Relaxed point defects in La2SnO5 (Pnma)

Each is one defect in a periodic cell, named by the atoms that it adds and removes. Nearby atoms may have rearranged, and its site needn't be the most stable one. Unless it was free, the lattice is the bulk crystal's, which may come from another functional.

Sn in place of one La atom (La23O60Sn13, charge -1), loosely relaxed in r2SCAN:
96
Lattice="-11.1847 0 0 0 0 -11.7977 0 -11.9185 0" pbc="T T T"
O -8.572 -10.925 -11.281
O -8.579 -6.953 -11.255
O -8.577 -2.978 -11.254
La -7.032 -8.949 -11.023
La -7.017 -4.968 -11.018
La -7.032 -0.983 -11.022
O -5.622 -10.926 -10.607
O -5.633 -6.956 -10.6
O -5.633 -2.979 -10.601
O -2.628 -10.926 -10.455
O -2.646 -6.945 -10.45
O -2.648 -2.987 -10.451
Sn -2.017 -8.935 -10.42
Sn -2.017 -4.966 -10.417
Sn -2.017 -0.998 -10.42
O -0.122 -8.902 -9.954
O -0.123 -1.032 -9.955
O -0.138 -4.967 -9.884
La -10.057 -10.927 -9.229
La -10.002 -6.952 -9.211
La -10 -2.983 -9.211
O -8.582 -8.955 -9.072
O -8.567 -4.97 -9.063
O -8.583 -0.978 -9.072
O -2.952 -8.931 -8.638
O -2.95 -4.966 -8.628
O -2.954 -1.002 -8.638
La -4.357 -10.926 -8.509
La -4.379 -6.959 -8.508
La -4.381 -2.975 -8.508
O -5.749 -8.947 -7.911
O -5.746 -4.968 -7.909
O -5.75 -0.987 -7.913
O -0.258 -10.926 -7.357
Sn -7.613 -8.943 -7.314
Sn -7.605 -4.967 -7.299
O -8.221 -2.969 -7.256
Sn -7.613 -0.992 -7.314
O -8.238 -10.927 -7.223
O -8.221 -6.967 -7.249
O -0.053 -6.927 -7.148
O -0.054 -3.006 -7.15
La -1.445 -4.966 -6.659
La -1.423 -8.964 -6.625
La -1.426 -0.97 -6.625
O -3.067 -10.926 -6.407
O -3.043 -6.95 -6.426
O -3.044 -2.983 -6.426
O -8.092 -9.014 -5.366
O -8.074 -4.965 -5.369
O -8.082 -0.93 -5.365
Sn -9.337 -10.92 -5.137
La -9.725 -6.949 -5.143
La -9.719 -2.979 -5.146
O -0.094 -8.598 -4.674
O -11.07 -4.967 -4.714
O -0.109 -1.357 -4.672
Sn -3.563 -10.925 -4.476
O -2.974 -8.944 -4.522
Sn -3.528 -6.953 -4.491
O -2.897 -4.965 -4.539
Sn -3.531 -2.978 -4.491
O -2.979 -0.987 -4.522
O -5.397 -6.932 -3.895
O -5.397 -2.996 -3.889
O -5.416 -10.923 -3.849
La -6.735 -8.918 -3.261
La -6.766 -4.965 -3.283
La -6.739 -1.01 -3.259
O -8.144 -10.923 -3.16
O -8.2 -6.951 -3.166
O -8.2 -2.98 -3.164
O -2.571 -10.925 -2.724
O -2.589 -6.946 -2.711
O -2.59 -2.985 -2.712
La -1.136 -8.935 -2.606
La -1.15 -4.964 -2.603
La -1.137 -0.998 -2.605
O -11.016 -6.923 -1.876
O -11.018 -3.01 -1.868
O -11.044 -10.925 -1.81
Sn -9.142 -10.925 -1.4
O -8.505 -8.935 -1.355
Sn -9.13 -6.949 -1.376
Sn -9.131 -2.983 -1.374
O -8.508 -0.996 -1.355
O -8.492 -4.966 -1.337
O -5.519 -8.93 -1.181
O -5.516 -4.968 -1.18
O -5.52 -1.001 -1.178
La -4.106 -10.926 -0.771
La -4.114 -6.947 -0.763
La -4.118 -2.986 -0.767
O -2.582 -8.933 -0.535
O -2.546 -4.967 -0.543
O -2.584 -1.002 -0.534
